Relaxed surfaces of Sc2AsS (R-3m)

Miller indices refer to the conventional cell with roughly a = 3.8 Å, c = 18.6 Å. A slab's termination, or an adsorbate's site, needn't be the most stable one. Unless it was free, the lattice is the bulk crystal's, which may come from another functional.

A (10-14) slab (3 As, 3 S and 6 Sc atoms), relaxed in RPBE:
12
Lattice="3.8265 0 0 0 7.6501 0 0 0 20.3204" pbc="T T F"
As 1.913 1.894 7.242
S 1.913 5.746 7.417
Sc 0 0.005 7.649
Sc 0 3.808 7.58
Sc 1.913 1.88 10.139
As 0 3.822 10.16
Sc 1.913 5.764 10.182
S 0 7.647 10.16
Sc 0 3.837 12.741
Sc 0 7.639 12.672
S 1.913 1.898 12.903
As 1.913 5.751 13.078

A (10-14) slab with N added as an adsorbate (6 As, 1 N, 6 S and 12 Sc atoms), relaxed in RPBE with the first 16 atoms held:
25
Lattice="-7.6529 0 0 -3.8265 -7.6501 0 0 0 20.3204" pbc="T T F"
As -9.566 -5.756 5.992
As -5.74 -5.756 5.992
S -5.74 -1.904 6.167
S -1.913 -1.904 6.167
Sc -7.653 -3.842 6.33
Sc -3.826 -3.842 6.33
Sc -7.653 -7.645 6.399
Sc -3.826 -7.645 6.399
Sc -9.566 -5.77 8.889
Sc -5.74 -5.77 8.889
As -7.653 -3.828 8.91
As -3.826 -3.828 8.91
Sc -5.74 -1.886 8.932
Sc -1.913 -1.886 8.932
S -7.653 -0.003 8.91
S -3.826 -0.003 8.91
Sc -7.573 -7.615 11.412
Sc -3.906 -7.615 11.413
S -5.74 -5.899 11.531
S -9.566 -5.739 11.619
Sc -7.489 -3.78 11.628
Sc -3.99 -3.779 11.628
As -1.913 -1.916 11.819
As -5.74 -1.629 11.868
N -5.739 -3.356 12.617

A (10-14) slab with N added as an adsorbate (6 As, 1 N, 6 S and 12 Sc atoms), relaxed in RPBE with the first 16 atoms held:
25
Lattice="-7.6529 0 0 -3.8265 -7.6501 0 0 0 20.3204" pbc="T T F"
As -9.566 -5.756 5.992
As -5.74 -5.756 5.992
S -5.74 -1.904 6.167
S -1.913 -1.904 6.167
Sc -7.653 -3.842 6.33
Sc -3.826 -3.842 6.33
Sc -7.653 -7.645 6.399
Sc -3.826 -7.645 6.399
Sc -9.566 -5.77 8.889
Sc -5.74 -5.77 8.889
As -7.653 -3.828 8.91
As -3.826 -3.828 8.91
Sc -5.74 -1.886 8.932
Sc -1.913 -1.886 8.932
S -7.653 -0.003 8.91
S -3.826 -0.003 8.91
Sc -3.752 -0.091 11.426
Sc -7.576 -3.723 11.493
Sc -3.805 -7.488 11.562
S -5.907 -5.75 11.557
S -9.323 -5.744 11.594
Sc -3.805 -3.965 11.602
As -5.711 -1.863 11.833
As -1.883 -1.921 11.83
N -3.158 -5.745 12.486
